Relaxed structures from a DFT study of CH3CH2I adsorbed on Mo(110) precovered with 2.9 (CH3)3CN per nm²

They can include metastable forms and reference structures, such as a clean host or a free molecule. Learned potentials proposed many of the starting structures, and made any amorphous part.

A slab (C22H50IMo100N5), relaxed in rev-vdW-DF2 with the first 50 atoms held:
178
Lattice="13.6343 0 0 -4.5448 12.8545 0 0 0 25" pbc="T T F"
Mo 0 0 6
Mo 2.727 0 6
Mo 5.454 0 6
Mo 8.181 0 6
Mo 10.907 0 6
Mo -0.909 2.571 6
Mo 1.818 2.571 6
Mo 4.545 2.571 6
Mo 7.272 2.571 6
Mo 9.998 2.571 6
Mo -1.818 5.142 6
Mo 0.909 5.142 6
Mo 3.636 5.142 6
Mo 6.363 5.142 6
Mo 9.089 5.142 6
Mo -2.727 7.713 6
Mo 0 7.713 6
Mo 2.727 7.713 6
Mo 5.454 7.713 6
Mo 8.181 7.713 6
Mo -3.636 10.284 6
Mo -0.909 10.284 6
Mo 1.818 10.284 6
Mo 4.545 10.284 6
Mo 7.272 10.284 6
Mo 0.909 1.286 8.226
Mo 3.636 1.286 8.226
Mo 6.363 1.286 8.226
Mo 9.089 1.286 8.226
Mo 11.816 1.286 8.226
Mo 0 3.856 8.226
Mo 2.727 3.856 8.226
Mo 5.454 3.856 8.226
Mo 8.181 3.856 8.226
Mo 10.907 3.856 8.226
Mo -0.909 6.427 8.226
Mo 1.818 6.427 8.226
Mo 4.545 6.427 8.226
Mo 7.272 6.427 8.226
Mo 9.999 6.427 8.226
Mo -1.818 8.998 8.226
Mo 0.909 8.998 8.226
Mo 3.636 8.998 8.226
Mo 6.363 8.998 8.226
Mo 9.089 8.998 8.226
Mo -2.727 11.569 8.226
Mo 0 11.569 8.226
Mo 2.727 11.569 8.226
Mo 5.454 11.569 8.226
Mo 8.181 11.569 8.226
Mo 2.716 0.002 10.449
Mo 8.19 0.007 10.449
Mo 3.654 5.125 10.414
Mo 9.093 5.151 10.388
Mo -0.901 10.283 10.448
Mo 7.289 10.302 10.425
Mo 0.912 12.83 10.432
Mo 9.087 12.84 10.428
Mo 10.906 0.003 10.454
Mo -0.891 2.572 10.456
Mo 1.814 2.568 10.468
Mo 4.552 2.567 10.483
Mo 7.269 2.567 10.464
Mo 10 2.584 10.466
Mo 0.927 5.133 10.459
Mo 6.365 5.138 10.479
Mo 11.812 5.142 10.458
Mo -2.711 7.714 10.474
Mo -0.004 7.701 10.452
Mo 2.725 7.704 10.484
Mo 5.444 7.722 10.47
Mo 8.183 7.712 10.466
Mo -3.625 10.285 10.47
Mo 1.818 10.283 10.485
Mo 4.537 10.279 10.469
Mo 3.719 1.24 12.581
Mo 0.935 1.294 12.63
Mo 6.383 1.297 12.643
Mo 9.106 1.26 12.606
Mo 11.82 1.311 12.569
Mo 10.899 3.846 12.58
Mo -0.019 3.875 12.641
Mo 8.211 3.887 12.635
Mo -0.846 6.406 12.629
Mo 1.826 6.449 12.576
Mo 7.371 6.38 12.595
Mo 10.002 6.395 12.648
Mo 6.377 8.983 12.624
Mo 8.994 9.047 12.597
Mo -2.728 11.556 12.59
Mo -0.049 11.589 12.618
Mo 5.419 11.56 12.591
Mo 8.233 11.552 12.631
Mo 2.772 3.87 12.654
Mo 5.444 3.869 12.689
Mo 4.551 6.363 12.652
Mo 3.673 8.95 12.681
Mo -1.838 8.96 12.662
Mo 0.936 9.011 12.669
Mo 2.715 11.563 12.672
N 1.349 2.909 13.918
N -2.24 7.299 13.939
N 5.079 7.974 13.939
N 6.942 2.87 13.952
N 1.288 10.67 13.954
H 7.06 6.565 14.996
I 6.805 12.425 14.971
H 8.439 1.011 15.107
H 3.34 1.738 15.234
H 7.431 8.28 15.333
H 1.91 0.686 15.426
H 9.334 2.534 15.394
C 1.473 2.825 15.403
C 7.169 2.766 15.429
H 10.343 5.252 15.445
H 4.64 5.721 15.399
C -2.285 7.182 15.43
C 5.31 7.79 15.406
C 1.28 10.758 15.446
H 3.112 4.242 15.497
H 8.177 4.684 15.533
H 9.241 6.657 15.51
H -0.094 7.051 15.505
H 3.435 11.109 15.507
H -0.026 12.505 15.473
H 2.442 12.572 15.536
H 5.659 1.204 15.584
H -0.938 5.498 15.587
C 6.782 7.439 15.622
H 2.08 8.736 15.614
H -0.892 10.969 15.587
H -0.364 1.693 15.685
C 8.445 1.952 15.69
H -0.592 3.449 15.739
H 1.504 4.991 15.665
H 10.135 8.957 15.711
H -1.756 9.277 15.699
H 5.503 9.934 15.717
C 2.369 1.633 15.752
H 3.358 6.894 15.771
H 0.325 8.86 15.81
C 2.11 4.112 15.936
H 6.442 4.739 15.947
C 10.205 6.263 15.862
C -0.977 6.546 15.92
C 4.421 6.661 15.934
C 0.016 11.497 15.909
C 2.508 11.544 15.906
H -3.747 11.598 15.909
C 0.088 2.633 16.029
H 5.086 2.828 16
C 7.363 4.151 16.041
C -2.521 8.565 16.037
C 1.275 9.352 16.042
C 5.939 2.138 16.084
C 5.003 9.072 16.18
H 3.927 9.265 16.2
H 7.845 10.141 16.299
H 6.987 7.164 16.67
C 7.94 11.148 16.717
H 2.568 1.578 16.836
H 8.543 1.681 16.754
C 9.344 11.648 16.868
H 2.211 4.073 17.034
H 10.169 6.185 16.962
H 4.587 6.501 17.012
H -0.918 6.565 17.021
H 0.003 11.589 17.008
H 2.574 11.575 17.007
H 0.163 2.611 17.128
H 7.614 4.064 17.112
H -2.504 8.524 17.138
H 1.389 9.384 17.139
H 6.119 1.93 17.152
H 5.35 8.978 17.222
H -4.255 12.684 17.234
H -3.727 11.024 17.588
H 7.27 11.311 17.569

A slab (C22H50IMo100N5), relaxed in rev-vdW-DF2 with the first 50 atoms held:
178
Lattice="13.6343 0 0 -4.5448 12.8545 0 0 0 25" pbc="T T F"
Mo 0 0 6
Mo 2.727 0 6
Mo 5.454 0 6
Mo 8.181 0 6
Mo 10.907 0 6
Mo -0.909 2.571 6
Mo 1.818 2.571 6
Mo 4.545 2.571 6
Mo 7.272 2.571 6
Mo 9.998 2.571 6
Mo -1.818 5.142 6
Mo 0.909 5.142 6
Mo 3.636 5.142 6
Mo 6.363 5.142 6
Mo 9.089 5.142 6
Mo -2.727 7.713 6
Mo 0 7.713 6
Mo 2.727 7.713 6
Mo 5.454 7.713 6
Mo 8.181 7.713 6
Mo -3.636 10.284 6
Mo -0.909 10.284 6
Mo 1.818 10.284 6
Mo 4.545 10.284 6
Mo 7.272 10.284 6
Mo 0.909 1.286 8.226
Mo 3.636 1.286 8.226
Mo 6.363 1.286 8.226
Mo 9.089 1.286 8.226
Mo 11.816 1.286 8.226
Mo 0 3.856 8.226
Mo 2.727 3.856 8.226
Mo 5.454 3.856 8.226
Mo 8.181 3.856 8.226
Mo 10.907 3.856 8.226
Mo -0.909 6.427 8.226
Mo 1.818 6.427 8.226
Mo 4.545 6.427 8.226
Mo 7.272 6.427 8.226
Mo 9.999 6.427 8.226
Mo -1.818 8.998 8.226
Mo 0.909 8.998 8.226
Mo 3.636 8.998 8.226
Mo 6.363 8.998 8.226
Mo 9.089 8.998 8.226
Mo -2.727 11.569 8.226
Mo 0 11.569 8.226
Mo 2.727 11.569 8.226
Mo 5.454 11.569 8.226
Mo 8.181 11.569 8.226
Mo 2.713 0.001 10.449
Mo 3.648 5.129 10.404
Mo 9.081 5.155 10.396
Mo -0.005 7.702 10.446
Mo -0.9 10.284 10.447
Mo 7.286 10.304 10.424
Mo 0.902 12.839 10.436
Mo 9.085 12.843 10.426
Mo 8.189 0.011 10.458
Mo 10.904 0.004 10.461
Mo -0.897 2.571 10.46
Mo 1.81 2.567 10.467
Mo 4.546 2.565 10.479
Mo 7.278 2.563 10.472
Mo 9.993 2.581 10.473
Mo 0.924 5.133 10.457
Mo 6.363 5.143 10.474
Mo 11.808 5.142 10.456
Mo -2.713 7.713 10.472
Mo 2.723 7.706 10.484
Mo 5.443 7.728 10.47
Mo 8.182 7.715 10.466
Mo -3.625 10.285 10.466
Mo 1.819 10.284 10.483
Mo 4.538 10.283 10.472
Mo 3.733 1.244 12.601
Mo 0.933 1.294 12.629
Mo 6.367 1.31 12.65
Mo 11.802 1.317 12.576
Mo -0.022 3.873 12.641
Mo 2.758 3.873 12.648
Mo 5.38 3.913 12.621
Mo 8.213 3.893 12.646
Mo 10.905 3.853 12.573
Mo -0.852 6.407 12.622
Mo 4.541 6.375 12.648
Mo 7.365 6.373 12.606
Mo 9.997 6.413 12.649
Mo 1.823 6.454 12.574
Mo 6.378 8.988 12.622
Mo 8.99 9.047 12.594
Mo -2.73 11.566 12.587
Mo -0.05 11.597 12.622
Mo 5.407 11.575 12.599
Mo 8.234 11.552 12.626
Mo 9.072 1.295 12.675
Mo 3.677 8.948 12.69
Mo -1.832 8.967 12.652
Mo 0.93 9.008 12.668
Mo 2.719 11.553 12.654
N 1.356 2.908 13.919
N -2.234 7.31 13.933
N 5.1 7.959 13.946
N 1.274 10.645 13.943
N 7.642 2.351 13.959
H 7.098 6.53 14.984
I 6.864 12.371 14.967
H 3.393 1.807 15.27
H 8.588 4.476 15.295
H 7.468 8.239 15.343
H 2.636 12.484 15.253
H 1.991 0.712 15.436
C 7.585 2.55 15.448
C 1.489 2.84 15.405
H 6.813 4.57 15.45
H 4.727 5.661 15.406
H -0.047 7.145 15.44
C -2.24 7.228 15.425
C 5.343 7.748 15.41
C 1.321 10.781 15.43
H 0.066 12.568 15.408
H 3.109 4.277 15.484
H 10.466 5.273 15.521
H 9.305 6.633 15.542
H 3.491 10.959 15.49
H 5.432 2.717 15.595
H 1.492 5.01 15.639
H -0.855 5.576 15.593
C 6.815 7.397 15.619
H 2.028 8.728 15.635
H -1.767 9.348 15.603
H -0.333 1.684 15.699
H 9.713 2.248 15.742
H -0.581 3.438 15.743
H 3.406 6.806 15.743
H 10.139 8.974 15.704
H -0.833 11.065 15.66
H 8.765 0.745 15.835
H 6.011 1.051 15.771
C 2.414 1.672 15.769
C 7.71 4.033 15.788
H 5.503 9.89 15.755
C 2.603 11.527 15.795
C 2.107 4.142 15.922
C 10.286 6.291 15.902
C -0.906 6.634 15.896
C 4.471 6.6 15.927
H -3.705 11.597 15.909
C 0.103 11.587 15.904
C 6.239 2.092 16.014
C 0.109 2.632 16.037
C -2.493 8.623 15.999
H 0.305 8.957 15.992
C 8.764 1.811 16.093
C 1.296 9.408 16.099
C 5.029 9.011 16.212
H 3.949 9.178 16.261
H 7.914 10.098 16.305
H 7.017 7.105 16.663
C 7.991 11.109 16.716
H 2.593 1.625 16.856
H 7.814 4.174 16.877
C 9.385 11.637 16.868
H 2.663 11.734 16.877
H 2.207 4.118 17.02
H 10.26 6.249 17.004
H 4.622 6.453 17.009
H -0.816 6.685 16.994
H 0.144 11.744 16.995
H 6.228 2.205 17.111
H 0.187 2.618 17.136
H -2.428 8.619 17.1
H 8.72 1.904 17.19
H 5.399 8.906 17.245
H 1.518 9.494 17.176
H -4.236 12.675 17.231
H -3.673 11.027 17.59
H 7.315 11.267 17.565

A slab (C22H50IMo100N5), relaxed in rev-vdW-DF2 with the first 50 atoms held:
178
Lattice="13.6343 0 0 -4.5448 12.8545 0 0 0 25" pbc="T T F"
Mo 0 0 6
Mo 2.727 0 6
Mo 5.454 0 6
Mo 8.181 0 6
Mo 10.907 0 6
Mo -0.909 2.571 6
Mo 1.818 2.571 6
Mo 4.545 2.571 6
Mo 7.272 2.571 6
Mo 9.998 2.571 6
Mo -1.818 5.142 6
Mo 0.909 5.142 6
Mo 3.636 5.142 6
Mo 6.363 5.142 6
Mo 9.089 5.142 6
Mo -2.727 7.713 6
Mo 0 7.713 6
Mo 2.727 7.713 6
Mo 5.454 7.713 6
Mo 8.181 7.713 6
Mo -3.636 10.284 6
Mo -0.909 10.284 6
Mo 1.818 10.284 6
Mo 4.545 10.284 6
Mo 7.272 10.284 6
Mo 0.909 1.286 8.226
Mo 3.636 1.286 8.226
Mo 6.363 1.286 8.226
Mo 9.089 1.286 8.226
Mo 11.816 1.286 8.226
Mo 0 3.856 8.226
Mo 2.727 3.856 8.226
Mo 5.454 3.856 8.226
Mo 8.181 3.856 8.226
Mo 10.907 3.856 8.226
Mo -0.909 6.427 8.226
Mo 1.818 6.427 8.226
Mo 4.545 6.427 8.226
Mo 7.272 6.427 8.226
Mo 9.999 6.427 8.226
Mo -1.818 8.998 8.226
Mo 0.909 8.998 8.226
Mo 3.636 8.998 8.226
Mo 6.363 8.998 8.226
Mo 9.089 8.998 8.226
Mo -2.727 11.569 8.226
Mo 0 11.569 8.226
Mo 2.727 11.569 8.226
Mo 5.454 11.569 8.226
Mo 8.181 11.569 8.226
Mo 2.729 0.009 10.378
Mo 10.006 2.539 10.441
Mo -0.906 2.571 10.438
Mo 0.9 5.135 10.443
Mo 6.367 5.151 10.405
Mo 0.021 7.713 10.44
Mo 8.176 7.706 10.432
Mo 4.571 10.272 10.406
Mo 5.45 0.007 10.464
Mo 13.633 0 10.486
Mo 1.818 2.568 10.466
Mo 4.555 2.58 10.467
Mo 7.271 2.572 10.456
Mo 3.634 5.143 10.483
Mo 9.09 5.136 10.461
Mo 11.812 5.142 10.472
Mo -2.723 7.717 10.492
Mo 2.724 7.716 10.468
Mo 5.457 7.718 10.475
Mo -0.91 10.29 10.45
Mo 1.836 10.281 10.456
Mo 7.281 10.273 10.501
Mo 9.984 10.282 10.474
Mo 3.645 12.841 10.461
Mo 6.373 12.847 10.485
Mo 0.914 1.283 12.586
Mo 3.636 1.255 12.626
Mo 9.062 1.315 12.632
Mo 0.052 3.799 12.593
Mo 5.442 3.842 12.635
Mo 8.186 3.842 12.554
Mo 10.929 3.843 12.623
Mo 2.659 3.903 12.622
Mo 4.588 6.34 12.577
Mo 7.3 6.379 12.597
Mo -1.729 8.966 12.596
Mo 0.887 9.008 12.626
Mo 3.645 9.009 12.635
Mo 6.313 9.011 12.642
Mo 5.455 11.547 12.644
Mo -2.678 11.624 12.6
Mo 0.009 11.578 12.563
Mo 2.728 11.562 12.56
Mo 6.391 1.263 12.655
Mo 11.81 1.265 12.684
Mo -0.917 6.389 12.669
Mo 1.794 6.424 12.671
Mo 9.968 6.468 12.654
Mo 9.159 9.023 12.69
Mo 8.255 11.544 12.715
N 10.379 0.322 13.947
N 4.971 2.231 13.926
N 11.303 5.464 13.944
N 2.277 8.058 13.925
N 9.745 10.619 14.007
I 7.222 7.62 15.063
H -1.895 9.247 15.093
H -1.276 10.93 15.092
H 9.89 3.588 15.232
H -2.867 12.85 15.202
H 3.354 3.896 15.285
C 10.351 0.189 15.435
C 4.865 2.333 15.411
H -0.985 3.604 15.369
C 11.259 5.294 15.427
C 2.332 8.089 15.417
C -3.434 10.751 15.445
H 5.478 10.888 15.395
H 7.185 11.38 15.383
H 2.68 2.25 15.479
H 5.881 4.26 15.48
H 3.611 6.335 15.496
H 4.386 8.826 15.5
H 3.141 10.103 15.523
H 3.673 12.611 15.543
H 12.324 1.103 15.584
H 9.095 5.13 15.572
H 1.879 5.97 15.634
H 0.188 7.866 15.578
H 0.745 9.559 15.603
C -1.992 10.244 15.571
H 4.215 0.27 15.672
H 5.979 0.486 15.746
H 8.616 1.488 15.653
H 6.967 2.865 15.666
H -0.223 5.182 15.681
H 10.323 7.218 15.697
C 3.499 2.92 15.788
C 9.984 4.524 15.808
C 6.196 11.615 15.809
C 5.974 3.258 15.934
C -1.109 4.565 15.897
C 2.662 6.687 15.933
H -1.546 7.249 15.902
C 3.389 9.092 15.887
C -3.469 12.223 15.883
H 9.139 12.608 15.882
C 8.939 0.479 15.956
C 5.016 0.937 16.031
H 10.987 2.199 15.963
C 0.972 8.537 15.95
C 11.339 1.171 16.071
C 11.183 6.664 16.098
H 9.499 8.867 16.28
H 8.286 10.165 16.346
C 9.354 9.941 16.431
H -1.706 10.123 16.63
H 5.363 6.118 16.676
H 3.424 3.087 16.876
H 9.977 4.284 16.884
H 6.239 11.487 16.904
H -3.059 12.323 16.902
H 5.913 3.358 17.03
H -1.144 4.367 16.981
H 2.751 6.676 17.032
C 6.059 6.879 17.038
H 3.432 9.121 16.989
H 8.915 0.419 17.056
H 4.963 0.995 17.13
H 11.462 0.959 17.146
H 0.96 8.53 17.053
H 11.062 6.558 17.189
H 5.54 7.789 17.358
H 9.672 10.182 17.458
H 7.649 5.503 17.564
C 7.127 6.381 17.973
H 7.881 7.155 18.188
H 6.688 6.079 18.941

A slab (C22H50IMo100N5), relaxed in rev-vdW-DF2 with the first 50 atoms held:
178
Lattice="13.6343 0 0 -4.5448 12.8545 0 0 0 25" pbc="T T F"
Mo 0 0 6
Mo 2.727 0 6
Mo 5.454 0 6
Mo 8.181 0 6
Mo 10.907 0 6
Mo -0.909 2.571 6
Mo 1.818 2.571 6
Mo 4.545 2.571 6
Mo 7.272 2.571 6
Mo 9.998 2.571 6
Mo -1.818 5.142 6
Mo 0.909 5.142 6
Mo 3.636 5.142 6
Mo 6.363 5.142 6
Mo 9.089 5.142 6
Mo -2.727 7.713 6
Mo 0 7.713 6
Mo 2.727 7.713 6
Mo 5.454 7.713 6
Mo 8.181 7.713 6
Mo -3.636 10.284 6
Mo -0.909 10.284 6
Mo 1.818 10.284 6
Mo 4.545 10.284 6
Mo 7.272 10.284 6
Mo 0.909 1.286 8.226
Mo 3.636 1.286 8.226
Mo 6.363 1.286 8.226
Mo 9.089 1.286 8.226
Mo 11.816 1.286 8.226
Mo 0 3.856 8.226
Mo 2.727 3.856 8.226
Mo 5.454 3.856 8.226
Mo 8.181 3.856 8.226
Mo 10.907 3.856 8.226
Mo -0.909 6.427 8.226
Mo 1.818 6.427 8.226
Mo 4.545 6.427 8.226
Mo 7.272 6.427 8.226
Mo 9.999 6.427 8.226
Mo -1.818 8.998 8.226
Mo 0.909 8.998 8.226
Mo 3.636 8.998 8.226
Mo 6.363 8.998 8.226
Mo 9.089 8.998 8.226
Mo -2.727 11.569 8.226
Mo 0 11.569 8.226
Mo 2.727 11.569 8.226
Mo 5.454 11.569 8.226
Mo 8.181 11.569 8.226
Mo 2.732 0.012 10.436
Mo 8.191 0.015 10.438
Mo 4.52 2.571 10.437
Mo 9.981 2.563 10.429
Mo 3.641 5.156 10.44
Mo -0.01 7.728 10.395
Mo 8.181 7.712 10.393
Mo 5.467 -0.001 10.453
Mo 10.902 0 10.46
Mo -0.91 2.572 10.47
Mo 1.816 2.573 10.475
Mo 7.266 2.572 10.467
Mo 0.91 5.147 10.478
Mo 6.361 5.132 10.465
Mo 9.086 5.144 10.481
Mo 11.819 5.124 10.474
Mo 2.723 7.712 10.462
Mo 5.469 7.711 10.46
Mo 10.903 7.716 10.472
Mo -0.915 10.291 10.48
Mo 1.829 10.287 10.472
Mo 4.536 10.281 10.462
Mo 7.265 10.281 10.474
Mo 9.986 10.296 10.475
Mo 9.077 12.842 10.454
Mo 0.917 1.314 12.638
Mo 3.673 1.255 12.625
Mo 6.365 1.253 12.573
Mo 9.033 1.33 12.635
Mo 11.861 1.301 12.567
Mo 5.445 3.872 12.613
Mo 10.88 3.881 12.641
Mo 1.806 6.402 12.575
Mo 4.465 6.45 12.596
Mo -0.885 6.475 12.634
Mo 9.922 6.514 12.602
Mo -1.736 8.948 12.615
Mo 0.88 8.981 12.639
Mo 3.651 8.963 12.645
Mo 6.355 8.976 12.586
Mo 9.047 8.983 12.637
Mo 2.696 11.545 12.639
Mo 5.467 11.549 12.608
Mo -0.108 11.62 12.606
Mo 8.221 3.842 12.671
Mo -0.049 3.895 12.685
Mo 2.727 3.854 12.668
Mo 7.271 6.436 12.652
Mo -2.745 11.551 12.656
Mo 8.17 11.592 12.671
N 2.347 2.22 13.937
N 6.814 4.831 13.935
N -1.437 4.919 13.94
N 2.276 9.906 13.925
N 9.545 10.572 13.952
H 10.072 6.135 14.926
I 10.238 0.302 15
H 4.51 5.507 15.115
H -2.17 7.228 15.249
H 8.972 8.225 15.182
H -2.172 9.149 15.161
H 0.316 1.174 15.334
H 5.597 2.9 15.336
C 2.243 2.207 15.424
H 0.223 2.932 15.376
C 6.588 4.858 15.412
C -1.693 5.124 15.401
C 2.171 9.904 15.415
C 9.623 10.296 15.423
H 0.432 11.206 15.435
H 2.738 0.089 15.536
H 10.363 3.632 15.487
H 2.285 4.386 15.54
H 5.66 6.817 15.504
H 0.355 8.694 15.454
H 1.98 12.079 15.505
C 10.975 6.297 15.556
H 0.076 6.354 15.636
H 1.871 7.755 15.577
H 7.656 9.36 15.575
H -1.908 10.837 15.645
H 4.132 1.164 15.739
H 7.317 2.848 15.728
C 5.393 5.771 15.727
H 4.065 8.878 15.704
H 4.211 10.646 15.663
C 0.767 2.07 15.788
H 3.85 3.602 15.836
H 8.015 6.449 15.791
C 8.712 9.115 15.78
C -2.563 9.967 15.798
H 11.959 2.991 15.914
C 6.389 3.416 15.902
H 8.688 4.802 15.939
C 1.37 8.686 15.888
C 1.451 11.181 15.863
H 8.166 11.836 15.911
C 3.065 1.038 15.983
C 2.775 3.517 16.009
C 11.308 3.869 16.008
C 3.58 9.819 16.015
C 7.808 5.426 16.133
C -0.406 5.506 16.143
H -3.769 12.339 16.119
H 0.31 4.681 16.186
C 9.165 11.508 16.234
H 7.794 0.727 16.421
H 10.618 6.403 16.594
H 5.101 5.704 16.788
H 8.816 8.855 16.847
H -2.483 9.64 16.848
C 8.742 0.497 16.918
H 0.612 2.038 16.88
H 6.144 3.388 16.976
H 1.279 8.687 16.987
H 1.367 11.23 16.961
H 2.96 0.977 17.079
H 2.597 3.557 17.097
H 11.091 4.03 17.076
H 3.533 9.838 17.116
H 7.629 5.452 17.221
H -0.644 5.804 17.177
H 9.114 11.246 17.303
H 4.224 12.327 17.303
H 9.207 2.554 17.406
C 9.262 1.551 17.851
H 10.306 1.365 18.148
H 8.663 1.574 18.781
